Relaxed structures: Fm-3m Au(110) on P-1 Fe3Al2Si3(001)

7 cells of Au(110) on 3 of Fe3Al2Si3(001), with [1-14] along [1-10]; the film is strained by +4.4% and −3.8% in the plane and +0.1% along its normal. The learned potential PET-MAD placed the film on the substrate, for up to three pairs of terminations. DFT then relaxed up to 6 Å on each side of the interface, with the rest of the substrate held and the rest of the film rigid, and the same atoms of each slab alone.

The interface (Al48Au56Fe72Si72), relaxed in r2SCAN+rVV10:
248
Lattice="-5.7114 6.1499 0 -7.9556 -6.1499 0 0 0 51.84" pbc="T T F"
Al -7.353 -3.341 6.763
Al -8.509 2.809 6.763
Al -3.953 2.809 6.763
Fe -9.636 -3.372 7.249
Fe -5.08 -3.372 7.249
Fe -6.236 2.778 7.249
Si -8.605 -1.355 7.582
Si -4.05 -1.355 7.582
Si -5.205 4.795 7.582
Fe -10.8 -1.331 8.322
Fe -6.244 -1.331 8.322
Fe -7.4 4.819 8.322
Al -8.72 -5.149 8.452
Al -9.876 1.001 8.452
Al -5.32 1.001 8.452
Si -6.33 -3.518 9.118
Si -7.486 2.632 9.118
Si -2.93 2.632 9.118
Fe -8.627 -2.609 9.602
Fe -4.071 -2.609 9.602
Fe -5.227 3.541 9.602
Si -12.034 -0.393 9.859
Si -7.478 -0.393 9.859
Si -2.923 -0.393 9.859
Si -9.756 -0.835 10.361
Si -5.201 -0.835 10.361
Si -6.356 5.315 10.361
Fe -7.415 -4.813 10.719
Fe -8.571 1.337 10.719
Fe -4.015 1.337 10.719
Si -9.656 -3.917 11.2
Si -5.101 -3.917 11.2
Si -6.256 2.232 11.2
Al -7.453 -2.336 11.671
Al -8.609 3.814 11.671
Al -4.053 3.814 11.671
Fe -10.959 0.074 11.948
Fe -6.403 0.074 11.948
Fe -1.847 0.074 11.948
Si -13.173 0.279 12.76
Si -8.617 0.279 12.76
Si -4.062 0.279 12.76
Fe -6.253 -3.944 13.141
Fe -7.409 2.206 13.141
Fe -2.853 2.206 13.141
Al -9.938 -1.737 13.192
Al -5.382 -1.737 13.192
Al -6.538 4.413 13.192
Al -8.527 -3.696 13.864
Fe -12.212 -1.49 13.915
Fe -7.656 -1.49 13.915
Fe -3.101 -1.49 13.915
Al -9.683 2.453 13.864
Al -5.127 2.453 13.864
Si -11.003 0.438 14.296
Si -6.448 0.438 14.296
Si -1.892 0.438 14.296
Fe -7.511 -5.515 15.108
Fe -8.667 0.635 15.108
Fe -4.112 0.635 15.108
Al -6.444 -3.082 15.379
Al -7.6 3.068 15.379
Al -3.044 3.068 15.379
Si -8.785 -1.514 15.892
Si -4.23 -1.514 15.892
Si -5.385 4.636 15.892
Fe -11.049 -0.637 16.343
Fe -6.493 -0.637 16.343
Fe -1.937 -0.637 16.343
Si -8.732 -4.635 16.708
Si -9.888 1.515 16.708
Si -5.332 1.515 16.708
Si -12.163 1.132 17.146
Si -7.607 1.132 17.146
Si -3.051 1.132 17.146
Fe -9.847 -2.866 17.51
Fe -5.291 -2.866 17.51
Fe -6.446 3.284 17.51
Si -7.554 -1.989 17.961
Si -2.998 -1.989 17.961
Si -4.154 4.161 17.961
Al -9.895 -0.421 18.475
Al -5.339 -0.421 18.475
Al -0.784 -0.421 18.475
Fe -7.672 -4.138 18.746
Fe -8.828 2.012 18.746
Fe -4.272 2.012 18.746
Si -9.892 -3.941 19.557
Si -5.336 -3.941 19.557
Si -6.492 2.209 19.557
Fe -8.683 -2.013 19.939
Fe -4.128 -2.013 19.939
Fe -5.283 4.137 19.939
Al -12.368 0.194 19.99
Al -7.812 0.193 19.99
Al -3.257 0.194 19.99
Al -10.957 -1.766 20.661
Al -6.401 -1.766 20.661
Fe -10.086 0.44 20.712
Fe -5.531 0.441 20.712
Fe -0.975 0.441 20.712
Al -7.557 4.384 20.661
Si -7.722 -3.781 21.094
Si -8.878 2.368 21.094
Si -4.322 2.368 21.094
Fe -9.941 -3.584 21.905
Fe -5.386 -3.584 21.905
Fe -6.542 2.566 21.905
Al -8.874 -1.151 22.176
Al -4.319 -1.151 22.176
Al -5.474 4.999 22.176
Si -11.215 0.416 22.689
Si -6.66 0.416 22.689
Si -2.104 0.416 22.689
Fe -7.767 -4.856 23.141
Fe -8.923 1.294 23.141
Fe -4.367 1.294 23.141
Si -6.607 -2.704 23.505
Si -7.762 3.446 23.505
Si -3.207 3.446 23.505
Si -8.882 -3.088 23.943
Si -4.326 -3.088 23.943
Si -5.482 3.062 23.943
Fe -12.277 -0.936 24.308
Fe -7.721 -0.936 24.308
Fe -3.165 -0.936 24.308
Si -9.984 -0.058 24.759
Si -5.428 -0.058 24.759
Si -0.873 -0.058 24.759
Al -6.614 -4.641 25.272
Al -7.769 1.509 25.272
Al -3.214 1.509 25.272
Fe -10.102 -2.208 25.543
Fe -5.547 -2.208 25.543
Fe -6.702 3.942 25.543
Si -7.766 -2.01 26.355
Si -3.211 -2.01 26.355
Si -4.366 4.14 26.355
Fe -11.113 -0.082 26.736
Fe -6.558 -0.082 26.736
Fe -2.002 -0.082 26.736
Al -9.087 -4.026 26.787
Al -10.243 2.124 26.787
Al -5.687 2.124 26.787
Fe -6.805 -3.779 27.51
Al -13.387 0.165 27.459
Al -8.832 0.165 27.459
Al -4.276 0.165 27.459
Fe -7.961 2.371 27.51
Fe -3.405 2.371 27.51
Si -10.152 -1.851 27.891
Si -5.596 -1.851 27.891
Si -6.752 4.299 27.891
Fe -7.817 -1.661 28.684
Fe -3.257 -1.648 28.724
Fe -4.42 4.496 28.701
Al -11.3 0.786 28.958
Al -6.75 0.787 28.966
Al -2.2 0.768 28.983
Si -7.94 -3.795 29.484
Si -4.519 2.332 29.477
Si -9.083 2.351 29.486
Fe -10.206 -2.94 29.936
Fe -5.655 -2.94 29.949
Fe -6.795 3.24 29.943
Si -9.039 -0.816 30.298
Si -5.643 5.393 30.296
Si -4.468 -0.811 30.364
Si -11.315 -1.137 30.705
Si -6.754 -1.146 30.694
Si -2.197 -1.159 30.79
Fe -10.134 1.001 31.046
Fe -5.566 0.998 31.064
Fe -1.019 1.009 31.104
Si -6.76 -4.293 31.569
Si -7.833 1.902 31.559
Si -3.32 1.865 31.59
Al -5.501 3.47 31.994
Al -9.01 -2.667 32.187
Al -4.528 -2.715 32.173
Fe -8.002 -0.267 32.245
Fe -12.529 -0.28 32.347
Fe -3.416 -0.289 32.434
Si -10.137 -0.201 32.981
Si -1.09 -0.161 33.088
Si -5.805 0.019 33.111
Fe -9.071 1.784 33.433
Fe -4.674 1.877 33.473
Fe -8.033 -4.363 33.578
Au -11.127 -2.197 33.785
Au -6.836 -2.04 33.809
Al -11.389 1.64 34.04
Al -8.404 3.985 33.986
Al -2.513 1.429 34.347
Au -5.857 4.178 34.461
Au -6.908 1.617 34.89
Au -4.214 -0.365 35.069
Au -8.927 -0.301 35.168
Au -9.175 -2.995 35.604
Au -0.468 0.417 35.965
Au -9.553 2.267 35.95
Au -6.6 -3.515 36.094
Au -4.475 2.293 36.185
Au -11.314 -1.177 36.437
Au -2.234 -1.714 36.504
Au -6.48 -0.662 36.596
Au -7.267 1.819 37.792
Au -8.876 -1.019 37.894
Au -3.837 0.06 37.884
Au -5.633 4.389 37.893
Au -10.273 -3.632 38.013
Au -4.977 -2.572 38.073
Au -12.207 0.848 38.065
Au -7.684 -3.119 39.302
Au -1.162 0.39 39.299
Au -9.667 1.306 39.288
Au -4.843 2.15 39.35
Au -11.229 -1.363 39.423
Au -6.312 -0.452 39.394
Au -8.232 3.996 39.358
Au -10.191 -3.542 40.842
Au -5.149 -2.663 40.842
Au -8.733 -0.906 40.842
Au -3.692 -0.028 40.842
Au -12.318 0.851 40.842
Au -7.276 1.73 40.842
Au -5.819 4.365 40.842
Au -7.667 -3.101 42.266
Au -11.251 -1.344 42.266
Au -6.21 -0.466 42.266
Au -1.169 0.413 42.266
Au -9.794 1.292 42.266
Au -4.753 2.17 42.266
Au -8.337 3.927 42.266
Au -10.188 -3.545 43.831
Au -5.146 -2.667 43.831
Au -8.731 -0.909 43.831
Au -3.689 -0.031 43.831
Au -12.315 0.848 43.831
Au -7.274 1.726 43.831
Au -5.816 4.362 43.831
Au -7.666 -3.106 45.113
Au -11.25 -1.349 45.113
Au -6.209 -0.471 45.113
Au -1.167 0.408 45.113
Au -9.793 1.287 45.113
Au -4.752 2.165 45.113
Au -8.336 3.922 45.113

The strained slab of Fm-3m Au(110) alone (Au56), relaxed in r2SCAN+rVV10:
56
Lattice="-5.7114 6.1499 0 -7.9556 -6.1499 0 0 0 23.04" pbc="T T F"
Au -10.174 -3.539 6.538
Au -5.133 -2.66 6.538
Au -8.717 -0.903 6.538
Au -3.675 -0.025 6.538
Au -12.301 0.854 6.538
Au -7.26 1.732 6.538
Au -5.802 4.368 6.538
Au -7.654 -3.1 7.823
Au -11.238 -1.343 7.823
Au -6.197 -0.464 7.823
Au -1.155 0.414 7.823
Au -9.781 1.293 7.823
Au -4.739 2.171 7.823
Au -8.324 3.929 7.823
Au -10.176 -3.539 9.373
Au -5.134 -2.661 9.373
Au -8.719 -0.904 9.373
Au -3.677 -0.025 9.373
Au -12.303 0.854 9.373
Au -7.261 1.732 9.373
Au -5.804 4.368 9.373
Au -7.655 -3.1 10.774
Au -11.239 -1.342 10.774
Au -6.198 -0.464 10.774
Au -1.157 0.415 10.774
Au -9.782 1.293 10.774
Au -4.741 2.172 10.774
Au -8.325 3.929 10.774
Au -10.175 -3.539 12.259
Au -5.134 -2.66 12.259
Au -8.718 -0.903 12.259
Au -3.677 -0.024 12.259
Au -12.303 0.854 12.259
Au -7.261 1.733 12.259
Au -5.804 4.368 12.259
Au -7.652 -3.098 13.682
Au -11.236 -1.341 13.682
Au -6.195 -0.463 13.682
Au -1.153 0.416 13.682
Au -9.779 1.295 13.682
Au -4.738 2.173 13.682
Au -8.322 3.93 13.682
Au -10.173 -3.542 15.247
Au -5.131 -2.663 15.247
Au -8.716 -0.906 15.247
Au -3.674 -0.028 15.247
Au -12.3 0.851 15.247
Au -7.258 1.729 15.247
Au -5.801 4.365 15.247
Au -7.651 -3.103 16.529
Au -11.235 -1.346 16.529
Au -6.194 -0.467 16.529
Au -1.152 0.411 16.529
Au -9.778 1.29 16.529
Au -4.737 2.168 16.529
Au -8.321 3.925 16.529
